Relaxed surfaces of BiZn6InSn4O6 (Cm)

Miller indices refer to the conventional cell with roughly a = 38.1 Å, b = 3.1 Å, c = 5.2 Å, beta = 90.1°. A slab's termination, or an adsorbate's site, needn't be the most stable one. Unless it was free, the lattice is the bulk crystal's, which may come from another functional.

A (100) slab (1 Bi, 1 In, 6 O, 4 Sn and 6 Zn atoms), relaxed in r2SCAN+rVV10 with the first 11 atoms held:
18
Lattice="3.1273 0 0 0 5.2459 0 0 0 31.7403" pbc="T T F"
Bi 0 5.173 12.28
Zn 0 1.92 14.3
O 0 3.848 14.356
O 1.564 1.255 15.312
Zn 1.564 4.521 15.329
Zn 1.564 1.928 17.148
O 1.564 3.893 17.193
O 0 1.272 18.14
Zn 0 4.55 18.173
Zn 0 1.927 19.965
O 0 3.905 20.037
Sn 0 2.605 7.406
Sn 0 5.221 8.884
In 0 2.58 10.595
O 1.564 1.221 20.902
Zn 1.564 4.429 21.151
Sn 1.564 1.71 22.949
Sn 1.564 4.315 24.066

A (100) slab (1 Bi, 1 In, 6 O, 4 Sn and 6 Zn atoms), relaxed in r2SCAN+rVV10 with the first 10 atoms held:
18
Lattice="3.1273 0 0 0 5.2459 0 0 0 31.7233" pbc="T T F"
Zn 1.564 2.004 12.098
O 1.564 3.969 12.143
O 0 1.348 13.09
Zn 0 4.626 13.123
Zn 0 2.004 14.915
O 0 3.981 14.987
O 1.564 1.317 15.911
Zn 1.564 4.61 16.031
Sn 1.564 2.454 17.815
Sn 1.564 5.204 19.46
Bi 0 5.09 7.343
Zn 0 1.901 9.141
O 0 3.908 9.263
O 1.564 1.339 10.275
Zn 1.564 4.615 10.305
Sn 1.564 2.577 21.152
Sn 1.564 5.177 22.768
In 1.564 2.537 24.375
